Relaxed structures from a DFT study of these cases:
- the reaction C4H11O3Si* + H* → Si(nBu)(OH)3 at a full inhibitor layer of butyltrihydroxysilane (bound by Si(nBu)(OH)3 + OH* → SiC4H11O3* + H2O; 3.6 per nm²) on amorphous Al2O3 with 7.2 OH per nm²
- the reaction C4H11O3Si* + H* → C4H10 + H2O3Si* at a full inhibitor layer of butyltrihydroxysilane (bound by Si(nBu)(OH)3 + OH* → SiC4H11O3* + H2O; 3.6 per nm²) on amorphous Al2O3 with 7.2 OH per nm²

They can include metastable forms and reference structures, such as a clean host or a free molecule. Learned potentials proposed many of the starting structures, and made any amorphous part.

A slab (Al36C16H54O69Si4), relaxed in r2SCAN+rVV10 with the first 52 atoms held:
179
Lattice="10.3634 0 0 -0.0736 10.699 0 0 0 32.5" pbc="T T F"
H 0.559 4.656 6
H 9.607 0.713 6.199
H 5.632 10.403 6.731
O 0.467 5.129 6.829
O 9.748 10.666 6.761
H 9.216 6.821 7.071
O 5.081 10.394 7.52
H 5.85 3.325 7.611
H 1.074 0.032 7.696
O 8.667 6.339 7.703
O 9.895 2.857 7.856
O 7.309 9.059 7.923
O 7.394 1.112 8.008
O 5.21 2.731 8.013
O 2.407 3.369 8.13
Al 9.449 4.684 8.081
Al 1.776 5.05 8.104
O 2.843 6.349 8.106
Al 8.641 10.293 8.097
O 1.708 0.529 8.281
Al 1.059 2.227 8.485
Al 5.694 1.061 8.626
O 7.882 4.029 8.639
O 9.609 8.793 8.656
Al 8.473 2.212 8.85
Al 5.698 9.097 8.78
Al 8.071 7.672 8.858
O 3.776 9.044 9.201
Al 3.864 3.176 9.336
O 0.419 4.942 9.326
O 9.387 0.712 9.424
Al 3.141 7.388 9.432
O 4.031 1.361 9.509
O 6.329 7.542 9.528
Al 2.936 10.63 9.5
O 5.972 10.427 9.972
Al 6.879 4.149 10.114
O 0.801 2.328 10.245
O 5.134 4.168 10.174
Al 10.305 8.272 10.16
O 1.593 7.613 10.329
O 9.011 7.104 10.36
O 7.605 2.534 10.503
O 2.728 4.054 10.619
Al 0.226 0.58 10.739
O 4.096 6.629 10.674
Al 0.954 4.024 10.781
O 1.936 10.629 10.955
O 7.274 5.504 11.122
Al 5.875 6.843 11.183
O 9.971 9.604 11.252
Al 4.009 4.947 11.604
Al 5.897 10.117 11.646
Al 8.882 5.952 11.722
O 10.043 4.559 11.946
Al 8.022 1.813 12.087
Al 1.988 7.255 12.081
O 9.749 1.331 12.188
O 6.385 8.448 12.212
O 4.394 10.513 12.517
O 6.9 0.543 12.588
O 2.482 5.637 12.573
O 5.237 5.975 12.613
O 0.261 7.41 12.648
Al 2.552 10.388 12.681
O 4.516 3.558 12.759
Al 10.099 9.114 12.897
O 2.729 8.531 13.062
O 7.654 3.116 13.191
O 2.32 1.422 13.325
O 0.88 10.226 13.518
O 8.595 5.935 13.553
Al 0.407 1.203 13.676
Al 3.508 2.579 13.829
Al 6.02 3.326 13.768
Al 9.642 4.378 13.796
Al 7.09 8.502 13.892
O 8.829 8.61 13.97
Al 5.339 0.213 14.058
O 0.305 2.921 14.273
Al 2.282 5.35 14.322
Al 5.145 6.134 14.313
Al 9.956 7.02 14.447
O 5.08 1.895 14.486
O 0.562 5.492 14.517
H 1.209 3.254 14.617
O 9.356 0.959 14.833
O 2.663 3.733 14.835
O 6.486 7.162 14.848
O 6.625 9.994 14.83
O 6.03 4.7 14.878
O 3.51 6.572 14.854
Al 2.823 8.315 14.929
O 3.896 9.944 14.961
O 0.98 8.042 15.132
Al 7.591 5.582 15.283
O 8.693 4.121 15.366
Al 8.105 0.047 15.644
Al 9.2 2.497 15.806
H 3.897 10.182 15.908
O 8.999 6.749 15.974
H 0.857 8.208 16.076
O 7.661 1.658 16.474
H 2.671 2.889 16.519
H 5.813 7.882 16.506
O 2.844 8.401 16.723
O 8.605 9.745 16.928
O 1.071 0.066 17.041
O 0.039 2.504 17.064
H 9.538 9.923 17.127
H 1.749 10.155 17.119
O 2.691 2.197 17.209
O 7.295 5.619 17.23
O 5.414 7.629 17.354
H 4.571 2.056 17.547
H 6.526 6.167 17.506
Si 8.837 6.302 17.544
H 10.121 4.383 17.559
Si 1.23 1.594 17.681
O 5.415 2.428 17.849
Si 4.009 8.391 17.836
Si 6.885 1.787 17.956
O 9.918 5.208 18.029
O 4.303 9.998 17.999
H 7.468 10.35 18.108
H 3.921 5.59 18.209
H 5.194 10.282 18.304
H 2.223 5.954 18.448
O 6.806 0.212 18.458
H 7.894 8.217 18.675
C 3.198 5.965 18.946
C 8.703 7.526 18.909
H 8.877 2.784 19.047
H 7.499 3.858 19.046
H 9.617 8.13 18.958
C 7.796 2.815 19.191
C 3.541 7.418 19.335
C 1.023 1.461 19.519
H 10.35 1.109 19.625
H 3.808 1.477 19.74
H 2.054 10.296 19.693
H 2.792 4.031 19.765
H 2.702 7.872 19.872
H 1.038 2.456 19.979
H 5.247 4.381 19.958
H 4.392 7.44 20.025
C 3.182 4.99 20.121
H 7.528 6.255 20.211
C 1.957 0.508 20.28
C 8.464 6.829 20.258
H 9.258 6.1 20.438
H 7.148 9.348 20.507
C 3.304 1.12 20.644
C 7.439 2.366 20.616
H 6.35 2.309 20.727
C 4.563 4.76 20.723
H 7.807 1.347 20.783
H 4.347 9.968 20.752
H 2.487 5.35 20.888
H 4.987 5.678 21.139
H 1.467 0.18 21.204
H 3.129 2.005 21.267
C 4.196 0.132 21.382
C 8.384 7.801 21.434
H 6.243 8.128 21.403
C 7.166 8.715 21.396
H 4.531 4.025 21.531
H 9.301 8.402 21.458
H 9.079 3.378 21.569
H 7.582 4.29 21.554
H 5.147 0.58 21.675
C 7.994 3.285 21.696
H 7.138 9.377 22.264
H 3.634 10.463 22.289
H 8.372 7.223 22.364
C 7.668 2.788 23.097
H 6.587 2.714 23.241
H 8.09 1.794 23.267
H 8.062 3.454 23.867

A slab (Al36C12H42O66Si3), relaxed in r2SCAN+rVV10 with the first 52 atoms held:
159
Lattice="10.3634 0 0 -0.0736 10.699 0 0 0 32.5" pbc="T T F"
H 0.559 4.656 6
H 9.607 0.713 6.199
H 5.632 10.403 6.731
O 0.467 5.129 6.829
O 9.748 10.666 6.761
H 9.216 6.821 7.071
O 5.081 10.394 7.52
H 5.85 3.325 7.611
H 1.074 0.032 7.696
O 8.667 6.339 7.703
O 9.895 2.857 7.856
O 7.309 9.059 7.923
O 7.394 1.112 8.008
O 5.21 2.731 8.013
O 2.407 3.369 8.13
Al 9.449 4.684 8.081
Al 1.776 5.05 8.104
O 2.843 6.349 8.106
Al 8.641 10.293 8.097
O 1.708 0.529 8.281
Al 1.059 2.227 8.485
Al 5.694 1.061 8.626
O 7.882 4.029 8.639
O 9.609 8.793 8.656
Al 8.473 2.212 8.85
Al 5.698 9.097 8.78
Al 8.071 7.672 8.858
O 3.776 9.044 9.201
Al 3.864 3.176 9.336
O 0.419 4.942 9.326
O 9.387 0.712 9.424
Al 3.141 7.388 9.432
O 4.031 1.361 9.509
O 6.329 7.542 9.528
Al 2.936 10.63 9.5
O 5.972 10.427 9.972
Al 6.879 4.149 10.114
O 0.801 2.328 10.245
O 5.134 4.168 10.174
Al 10.305 8.272 10.16
O 1.593 7.613 10.329
O 9.011 7.104 10.36
O 7.605 2.534 10.503
O 2.728 4.054 10.619
Al 0.226 0.58 10.739
O 4.096 6.629 10.674
Al 0.954 4.024 10.781
O 1.936 10.629 10.955
O 7.274 5.504 11.122
Al 5.875 6.843 11.183
O 9.971 9.604 11.252
Al 4.009 4.947 11.604
Al 5.858 10.077 11.631
Al 8.887 5.96 11.73
Al 8.004 1.721 12.046
O 10.107 4.636 11.966
Al 2.006 7.28 12.108
O 9.716 1.285 12.163
O 6.373 8.42 12.188
O 6.892 0.476 12.549
O 4.37 10.532 12.48
O 2.506 5.657 12.604
O 5.242 5.957 12.606
O 4.53 3.508 12.682
O 0.309 7.494 12.721
Al 2.538 10.423 12.69
Al 10.093 9.188 12.909
O 2.751 8.563 13.071
O 2.268 1.503 13.274
O 7.606 2.833 13.401
O 0.89 10.281 13.531
O 8.683 5.998 13.554
Al 0.405 1.276 13.667
Al 3.447 2.641 13.814
Al 5.932 3.299 13.774
Al 9.892 4.546 13.873
Al 7.091 8.503 13.858
Al 5.287 0.224 14.03
O 8.83 8.676 13.996
O -0.003 2.904 14.178
Al 5.161 6.14 14.306
Al 2.384 5.374 14.379
O 5.004 1.894 14.476
Al 10.024 7.148 14.502
O 0.686 5.636 14.638
O 9.308 0.83 14.814
O 6.073 4.701 14.823
O 6.516 7.157 14.815
O 6.539 9.954 14.77
Al 8.666 2.541 14.926
O 2.961 3.864 14.903
O 3.566 6.658 14.869
Al 2.879 8.381 14.945
O 3.793 10.073 14.899
Al 7.611 5.655 15.242
O 1.043 8.171 15.239
O 8.719 4.249 15.353
Al 7.99 0.03 15.615
H 3.78 10.268 15.851
O 9.017 6.864 15.983
O 7.392 1.743 16.052
H 0.967 8.287 16.193
H 4.667 3.135 16.518
H 5.79 7.964 16.687
O 3.099 8.555 16.722
H 10.098 4.603 17.117
O 8.077 9.844 17.078
O 7.302 5.668 17.195
O 5.271 3.076 17.267
Si 6.421 1.954 17.407
H 6.524 6.226 17.467
Si 8.83 6.331 17.519
O 5.457 7.531 17.484
O 5.696 0.473 17.606
H 8.852 9.894 17.635
H 6.287 10.468 17.718
O 9.911 5.171 17.876
H 3.168 5.653 17.871
Si 3.9 7.95 17.974
H 8.248 3.148 18.475
C 3.161 6.407 18.67
H 7.916 8.183 18.725
C 7.514 2.409 18.822
H 2.104 6.593 18.891
C 8.74 7.498 18.932
H 4.324 9.93 18.915
H 9.656 8.101 18.997
H 8.093 1.519 19.103
O 4.019 9.053 19.178
H 3.517 3.761 19.541
H 4.945 5.76 19.705
H 6.266 3.888 19.756
H 1.232 4.723 19.876
C 3.87 5.846 19.909
C 6.779 2.965 20.045
H 7.634 6.105 20.164
C 3.345 4.48 20.35
C 8.505 6.766 20.263
H 5.99 2.274 20.364
H 7.105 9.278 20.44
H 9.359 6.119 20.48
C 1.869 4.489 20.731
H 3.774 6.561 20.734
H 8.544 3.863 20.87
H 1.556 3.516 21.115
H 6.132 7.964 21.084
C 7.71 3.246 21.219
H 3.941 4.133 21.201
C 7.016 8.577 21.274
C 8.264 7.717 21.435
H 1.673 5.231 21.511
H 8.153 2.303 21.56
H 9.145 8.354 21.566
H 6.567 4.888 22.055
H 6.827 9.167 22.173
H 8.177 7.12 22.348
C 6.999 3.935 22.375
H 6.182 3.319 22.758
H 7.68 4.14 23.203

A molecule (C4H12O3Si), relaxed in r2SCAN+rVV10:
20
C4H12O3Si
H -1.326 3.453 -1.219
Si 0.025 1.866 -0.347
C 0.616 -2.656 1.026
C 0.558 -1.406 0.16
C -0.855 -0.845 0.048
C -0.961 0.383 -0.866
H -0.017 -3.447 0.617
H 1.632 -3.047 1.101
H 0.266 -2.444 2.039
H 0.938 -1.629 -0.843
H 1.226 -0.642 0.57
H -1.52 -1.633 -0.321
H -1.213 -0.581 1.048
H -0.662 0.12 -1.887
H -2.01 0.695 -0.939
O -0.232 2.016 1.261
H 0.319 2.642 1.735
O -0.402 3.203 -1.207
O 1.639 1.748 -0.602
H 1.977 2.205 -1.375

A slab (Al36C12H44O69Si4), relaxed in r2SCAN+rVV10 with the first 52 atoms held:
165
Lattice="10.3634 0 0 -0.0736 10.699 0 0 0 32.5" pbc="T T F"
H 0.559 4.656 6
H 9.607 0.713 6.199
H 5.632 10.403 6.731
O 0.467 5.129 6.829
O 9.748 10.666 6.761
H 9.216 6.821 7.071
O 5.081 10.394 7.52
H 5.85 3.325 7.611
H 1.074 0.032 7.696
O 8.667 6.339 7.703
O 9.895 2.857 7.856
O 7.309 9.059 7.923
O 7.394 1.112 8.008
O 5.21 2.731 8.013
O 2.407 3.369 8.13
Al 9.449 4.684 8.081
Al 1.776 5.05 8.104
O 2.843 6.349 8.106
Al 8.641 10.293 8.097
O 1.708 0.529 8.281
Al 1.059 2.227 8.485
Al 5.694 1.061 8.626
O 7.882 4.029 8.639
O 9.609 8.793 8.656
Al 8.473 2.212 8.85
Al 5.698 9.097 8.78
Al 8.071 7.672 8.858
O 3.776 9.044 9.201
Al 3.864 3.176 9.336
O 0.419 4.942 9.326
O 9.387 0.712 9.424
Al 3.141 7.388 9.432
O 4.031 1.361 9.509
O 6.329 7.542 9.528
Al 2.936 10.63 9.5
O 5.972 10.427 9.972
Al 6.879 4.149 10.114
O 0.801 2.328 10.245
O 5.134 4.168 10.174
Al 10.305 8.272 10.16
O 1.593 7.613 10.329
O 9.011 7.104 10.36
O 7.605 2.534 10.503
O 2.728 4.054 10.619
Al 0.226 0.58 10.739
O 4.096 6.629 10.674
Al 0.954 4.024 10.781
O 1.936 10.629 10.955
O 7.274 5.504 11.122
Al 5.875 6.843 11.183
O 9.971 9.604 11.252
Al 4.009 4.947 11.604
Al 5.885 10.129 11.632
Al 8.89 5.923 11.715
O 10.035 4.522 11.946
Al 8.032 1.827 12.093
Al 2.017 7.263 12.076
O 9.745 1.309 12.229
O 6.367 8.461 12.175
O 4.383 10.549 12.472
O 6.85 0.603 12.569
O 2.503 5.653 12.587
O 5.241 5.964 12.622
O 0.283 7.411 12.637
O 4.539 3.557 12.739
Al 2.553 10.404 12.693
Al 10.1 9.116 12.888
O 2.754 8.537 13.054
O 7.698 3.151 13.209
O 2.297 1.43 13.327
O 8.601 5.899 13.543
O 0.887 10.2 13.539
Al 0.371 1.152 13.763
Al 3.479 2.61 13.796
Al 6.039 3.397 13.756
Al 9.559 4.307 13.83
Al 7.073 8.507 13.846
O 8.817 8.61 13.927
Al 5.367 0.264 13.984
Al 2.271 5.349 14.335
Al 5.148 6.158 14.327
O 0.23 2.862 14.382
Al 9.997 6.972 14.364
O 5.091 1.942 14.479
O 0.539 5.427 14.487
H 1.127 3.221 14.706
O 6.587 9.996 14.747
O 2.664 3.741 14.811
O 6.511 7.161 14.782
O 9.29 0.856 14.916
O 6.035 4.724 14.942
O 3.512 6.601 14.898
Al 2.848 8.353 14.924
O 3.851 10.033 14.868
O 1.03 7.967 15.129
Al 7.611 5.65 15.346
O 8.608 4.091 15.467
Al 7.998 10.545 15.716
H 3.731 10.345 15.776
Al 9.13 2.428 15.901
O 9.062 6.768 15.886
H 0.892 8.076 16.079
H 5 2.097 16.176
O 1.154 0.13 16.614
O 7.617 1.416 16.582
O 2.846 8.656 16.732
O 8.175 9.16 16.766
H 1.668 10.076 16.803
O 5.009 1.937 17.141
Si 8.452 7.631 17.123
O 10.303 2.366 17.167
O 7.186 6.515 17.257
H 6.317 6.931 17.477
H 5.89 9.029 17.709
Si 0.827 1.203 17.829
Si 6.496 1.663 17.789
H 2.973 2.046 17.815
O 5.306 8.254 17.762
H 1.498 6.606 17.991
Si 3.712 8.578 18.089
H 7.515 3.841 18.151
O 2.303 1.689 18.417
H 2.664 5.374 18.412
O 9.375 7.632 18.451
O 6.409 0.237 18.578
H 10.101 4.827 18.614
H 3.237 0.091 18.712
C 7.022 3.116 18.81
H 5.129 4.153 18.795
C 2.116 6.233 18.817
H 9.595 6.777 18.835
O 3.804 10.06 18.815
H 9.362 10.583 18.793
H 5.426 10.694 18.857
C 10.265 0.441 19.247
C 3.089 7.316 19.298
H 0.854 3.726 19.364
H 7.788 2.793 19.525
C 5.852 3.793 19.537
C 0.275 4.631 19.55
H 1.261 9.56 19.65
H 9.793 1.253 19.814
H 3.948 6.857 19.801
C 1.196 5.777 19.947
H 4.787 1.972 20.001
H 6.212 4.68 20.072
H 2.59 7.902 20.079
C 0.597 10.228 20.212
H 9.904 4.409 20.327
H 0.625 6.647 20.295
H 3.187 3.785 20.423
C 5.136 2.873 20.52
H 2.127 1.025 20.748
H 10.259 9.565 20.729
H 1.802 5.475 20.807
C 3.939 3.543 21.176
C 1.477 0.303 21.25
H 5.848 2.528 21.278
H 3.016 9.594 21.581
H 4.229 4.47 21.678
H 0.779 0.894 21.855
H 3.466 2.894 21.916
C 2.236 10.102 22.152
H 1.617 9.338 22.63
H 2.728 10.673 22.943
